Relaxed structures from a DFT study of the fcc Rh(111) / 3.6 B atoms per nm² / fcc Rh(111) junction

They can include metastable forms and reference structures, such as a clean host or a free molecule. Learned potentials proposed many of the starting structures, and made any amorphous part.

One of the parted halves (BRh36), relaxed in r2SCAN with the first 18 atoms held:
37
Lattice="8.0623 0 0 -4.0312 6.9822 0 0 0 33" pbc="T T F"
Rh 0 1.552 6.5
Rh 2.687 1.552 6.5
Rh 5.375 1.552 6.5
Rh -1.344 3.879 6.5
Rh 1.344 3.879 6.5
Rh 4.031 3.879 6.5
Rh -2.687 6.206 6.5
Rh 0 6.206 6.5
Rh 2.687 6.206 6.5
Rh 1.344 0.776 8.694
Rh 4.031 0.776 8.694
Rh 6.719 0.776 8.694
Rh 0 3.103 8.694
Rh 2.687 3.103 8.694
Rh 5.375 3.103 8.694
Rh -1.344 5.431 8.694
Rh 1.344 5.431 8.694
Rh 4.031 5.431 8.694
Rh -1.343 2.327 10.848
Rh 1.351 2.33 10.844
Rh 4.025 2.33 10.844
Rh 0.006 4.658 10.843
Rh 2.688 4.655 10.85
Rh 5.37 4.658 10.843
Rh -1.343 6.981 10.849
Rh 1.344 6.975 10.843
Rh 4.032 6.975 10.843
Rh 0.009 1.549 13.022
Rh 2.688 1.528 13.005
Rh 5.367 1.549 13.022
Rh -1.343 3.892 13.021
Rh -2.666 6.219 13.005
Rh -0.02 6.219 13.005
Rh 1.264 3.834 13.064
Rh 4.112 3.834 13.065
Rh 2.688 6.303 13.067
B 2.689 4.659 14.128

One of the parted halves (BRh54), relaxed in r2SCAN with the first 18 atoms held:
55
Lattice="8.0623 0 0 -4.0312 6.9822 0 0 0 33" pbc="T T F"
Rh 0 0.001 24.216
Rh 2.688 0.001 24.216
Rh 5.375 0.001 24.216
Rh -1.344 2.328 24.216
Rh 1.344 2.328 24.216
Rh 4.031 2.328 24.216
Rh -2.687 4.656 24.216
Rh 0 4.656 24.216
Rh 2.688 4.656 24.216
Rh 0 1.552 26.411
Rh 2.688 1.552 26.411
Rh 5.375 1.552 26.411
Rh -1.344 3.88 26.411
Rh 1.344 3.88 26.411
Rh 4.031 3.88 26.411
Rh -2.687 6.207 26.411
Rh 0 6.207 26.411
Rh 2.688 6.207 26.411
B 1.345 2.32 14.376
Rh 1.344 0.679 15.447
Rh -0.077 3.144 15.447
Rh 2.766 3.145 15.447
Rh 4.052 0.76 15.505
Rh 6.699 0.76 15.506
Rh 5.375 3.09 15.491
Rh -1.335 5.43 15.49
Rh 1.344 5.449 15.506
Rh 4.024 5.43 15.489
Rh 5.375 0.001 17.647
Rh 0.001 0.008 17.658
Rh 2.688 0.008 17.658
Rh -1.337 2.324 17.657
Rh 1.344 2.327 17.652
Rh 4.026 2.324 17.657
Rh -2.687 4.655 17.653
Rh 0.006 4.652 17.657
Rh 2.682 4.652 17.657
Rh 5.375 1.55 19.843
Rh -0.001 1.551 19.831
Rh 2.689 1.551 19.831
Rh -1.344 3.88 19.829
Rh 1.344 3.882 19.829
Rh 4.033 3.88 19.829
Rh -2.687 6.205 19.83
Rh 0.002 6.208 19.842
Rh 2.686 6.208 19.843
Rh 1.344 0.778 22.046
Rh 4.03 0.778 22.041
Rh 6.721 0.778 22.041
Rh 0.001 3.104 22.045
Rh 2.687 3.104 22.045
Rh 5.375 3.107 22.049
Rh -1.347 5.43 22.049
Rh 1.344 5.431 22.04
Rh 4.035 5.43 22.049

One of the parted halves (B2Rh54), relaxed in r2SCAN with the first 18 atoms held:
56
Lattice="8.0623 0 0 -4.0312 6.9822 0 0 0 33" pbc="T T F"
Rh 0 0.001 24.216
Rh 2.688 0.001 24.216
Rh 5.375 0.001 24.216
Rh -1.344 2.328 24.216
Rh 1.344 2.328 24.216
Rh 4.031 2.328 24.216
Rh -2.687 4.656 24.216
Rh 0 4.656 24.216
Rh 2.688 4.656 24.216
Rh 0 1.552 26.411
Rh 2.688 1.552 26.411
Rh 5.375 1.552 26.411
Rh -1.344 3.88 26.411
Rh 1.344 3.88 26.411
Rh 4.031 3.88 26.411
Rh -2.687 6.207 26.411
Rh 0 6.207 26.411
Rh 2.688 6.207 26.411
B 4.033 2.322 14.362
B 4.032 6.973 14.364
Rh 4.032 0.68 15.441
Rh 1.406 0.806 15.448
Rh 6.658 0.806 15.448
Rh 2.608 3.144 15.439
Rh 5.456 3.143 15.438
Rh 4.032 5.352 15.448
Rh 0.001 3.115 15.495
Rh -1.327 5.416 15.492
Rh 1.328 5.416 15.492
Rh 0.001 4.655 17.647
Rh -4.03 6.981 17.638
Rh 2.682 0.002 17.663
Rh 5.382 0.002 17.663
Rh 1.342 2.318 17.663
Rh 4.032 2.326 17.655
Rh 6.722 2.318 17.662
Rh 2.693 4.66 17.662
Rh 5.371 4.66 17.661
Rh 0.001 1.55 19.843
Rh 2.688 1.552 19.831
Rh 5.376 1.552 19.831
Rh -1.34 3.881 19.842
Rh 1.341 3.881 19.842
Rh 4.032 3.88 19.829
Rh -2.688 6.207 19.843
Rh 0.001 6.202 19.844
Rh 2.69 6.207 19.843
Rh 1.345 0.777 22.041
Rh 6.718 0.777 22.041
Rh 0.001 3.106 22.044
Rh -1.342 5.431 22.045
Rh 1.343 5.431 22.045
Rh 4.032 5.431 22.041
Rh 4.032 0.78 22.051
Rh 2.692 3.102 22.05
Rh 5.372 3.102 22.05

One of the parted halves (B2Rh36), relaxed in r2SCAN with the first 18 atoms held:
38
Lattice="8.0623 0 0 -4.0312 6.9822 0 0 0 33" pbc="T T F"
Rh 0 1.552 6.5
Rh 2.687 1.552 6.5
Rh 5.375 1.552 6.5
Rh -1.344 3.879 6.5
Rh 1.344 3.879 6.5
Rh 4.031 3.879 6.5
Rh -2.687 6.206 6.5
Rh 0 6.206 6.5
Rh 2.687 6.206 6.5
Rh 1.344 0.776 8.694
Rh 4.031 0.776 8.694
Rh 6.719 0.776 8.694
Rh 0 3.103 8.694
Rh 2.687 3.103 8.694
Rh 5.375 3.103 8.694
Rh -1.344 5.431 8.694
Rh 1.344 5.431 8.694
Rh 4.031 5.431 8.694
Rh -1.337 2.321 10.845
Rh 1.337 2.321 10.845
Rh -2.689 4.664 10.845
Rh 2.69 4.664 10.845
Rh -1.351 6.979 10.844
Rh 1.351 6.979 10.844
Rh 0 0.001 10.858
Rh 4.031 2.327 10.852
Rh 0 4.655 10.85
Rh 2.705 1.562 13.023
Rh 5.358 1.562 13.023
Rh 4.032 3.864 13.023
Rh 0.001 1.629 13.071
Rh -1.428 3.833 13.081
Rh 1.429 3.834 13.081
Rh -2.623 6.173 13.068
Rh 2.624 6.173 13.067
Rh 0.001 6.303 13.082
B 0.001 0.003 14.147
B 0 4.655 14.149

One of the parted halves (Rh54), relaxed in r2SCAN with the first 18 atoms held:
54
Lattice="8.0623 0 0 -4.0312 6.9822 0 0 0 33" pbc="T T F"
Rh 0 0.001 24.216
Rh 2.688 0.001 24.216
Rh 5.375 0.001 24.216
Rh -1.344 2.328 24.216
Rh 1.344 2.328 24.216
Rh 4.031 2.328 24.216
Rh -2.687 4.656 24.216
Rh 0 4.656 24.216
Rh 2.688 4.656 24.216
Rh 0 1.552 26.411
Rh 2.688 1.552 26.411
Rh 5.375 1.552 26.411
Rh -1.344 3.88 26.411
Rh 1.344 3.88 26.411
Rh 4.031 3.88 26.411
Rh -2.687 6.207 26.411
Rh 0 6.207 26.411
Rh 2.688 6.207 26.411
Rh 1.343 0.772 15.501
Rh 4.031 0.775 15.502
Rh 6.721 0.772 15.501
Rh 0 3.102 15.501
Rh 2.69 3.099 15.502
Rh 5.375 3.1 15.501
Rh -1.342 5.427 15.501
Rh 1.344 5.427 15.501
Rh 4.031 5.429 15.501
Rh 0.001 0.002 17.653
Rh 2.689 0.001 17.653
Rh 5.376 0.002 17.654
Rh -1.343 2.329 17.653
Rh 1.344 2.329 17.653
Rh 4.032 2.329 17.653
Rh -2.686 4.656 17.654
Rh 0.001 4.657 17.652
Rh 2.688 4.657 17.653
Rh 0.001 1.553 19.83
Rh 2.689 1.553 19.831
Rh 5.374 1.553 19.83
Rh -1.342 3.88 19.83
Rh 1.344 3.88 19.83
Rh 4.032 3.88 19.83
Rh -2.687 6.208 19.83
Rh 0 6.208 19.831
Rh 2.689 6.208 19.829
Rh 1.344 0.777 22.045
Rh 4.032 0.777 22.045
Rh 6.719 0.776 22.044
Rh 0 3.104 22.045
Rh 2.688 3.104 22.044
Rh 5.375 3.105 22.045
Rh -1.344 5.432 22.045
Rh 1.344 5.432 22.044
Rh 4.031 5.432 22.045

One of the parted halves (Rh36, net moment 0.5 μB), relaxed in r2SCAN with the first 18 atoms held:
36
Lattice="8.0623 0 0 -4.0312 6.9822 0 0 0 33" pbc="T T F"
Rh 0 1.552 6.5
Rh 2.687 1.552 6.5
Rh 5.375 1.552 6.5
Rh -1.344 3.879 6.5
Rh 1.344 3.879 6.5
Rh 4.031 3.879 6.5
Rh -2.687 6.206 6.5
Rh 0 6.206 6.5
Rh 2.687 6.206 6.5
Rh 1.344 0.776 8.694
Rh 4.031 0.776 8.694
Rh 6.719 0.776 8.694
Rh 0 3.103 8.694
Rh 2.687 3.103 8.694
Rh 5.375 3.103 8.694
Rh -1.344 5.431 8.694
Rh 1.344 5.431 8.694
Rh 4.031 5.431 8.694
Rh 0 0 10.856
Rh 2.688 0 10.856
Rh 5.375 0 10.856
Rh -1.343 2.328 10.856
Rh 1.344 2.328 10.856
Rh 4.031 2.328 10.856
Rh -2.688 4.655 10.856
Rh 0 4.655 10.856
Rh 2.688 4.655 10.856
Rh 0 1.551 13.02
Rh 2.687 1.551 13.02
Rh 5.375 1.55 13.021
Rh -1.344 3.879 13.02
Rh 1.344 3.878 13.02
Rh 4.032 3.878 13.021
Rh -2.687 6.205 13.02
Rh 0 6.205 13.02
Rh 2.687 6.206 13.02

One of the parted halves (B2Rh54, net moment 6.7 μB), relaxed in r2SCAN with the first 18 atoms held:
56
Lattice="8.0623 0 0 -4.0312 6.9822 0 0 0 33" pbc="T T F"
Rh 0 0.001 24.216
Rh 2.688 0.001 24.216
Rh 5.375 0.001 24.216
Rh -1.344 2.328 24.216
Rh 1.344 2.328 24.216
Rh 4.031 2.328 24.216
Rh -2.687 4.656 24.216
Rh 0 4.656 24.216
Rh 2.688 4.656 24.216
Rh 0 1.552 26.411
Rh 2.688 1.552 26.411
Rh 5.375 1.552 26.411
Rh -1.344 3.88 26.411
Rh 1.344 3.88 26.411
Rh 4.031 3.88 26.411
Rh -2.687 6.207 26.411
Rh 0 6.207 26.411
Rh 2.688 6.207 26.411
Rh 1.276 0.726 15.213
Rh 4.104 0.728 15.231
Rh 2.691 3.179 15.201
Rh 6.722 0.898 15.253
Rh 1.234 5.358 15.259
Rh 4.144 5.359 15.263
Rh 0.02 3.087 15.447
Rh 5.358 3.087 15.448
Rh -1.342 5.441 15.448
B 2.679 1.561 16.397
B 2.685 6.207 16.381
Rh 6.718 2.32 17.592
Rh 0.007 4.659 17.594
Rh 5.371 4.657 17.595
Rh 0.06 0.035 17.661
Rh 5.317 0.034 17.665
Rh 1.276 2.367 17.69
Rh 4.097 2.366 17.688
Rh 2.688 4.587 17.661
Rh -1.343 6.909 17.684
Rh -0.01 1.551 19.846
Rh 2.688 1.552 19.85
Rh 5.386 1.551 19.846
Rh -1.342 3.88 19.807
Rh 1.343 3.891 19.846
Rh 4.035 3.89 19.845
Rh -2.693 6.201 19.844
Rh 0.007 6.201 19.846
Rh 2.689 6.208 19.838
Rh 1.345 0.778 22.05
Rh 6.719 0.778 22.042
Rh -0.001 3.105 22.04
Rh 2.688 3.103 22.049
Rh 5.377 3.105 22.04
Rh -1.344 5.43 22.039
Rh 1.343 5.431 22.043
Rh 4.033 5.431 22.043
Rh 4.03 0.778 22.05
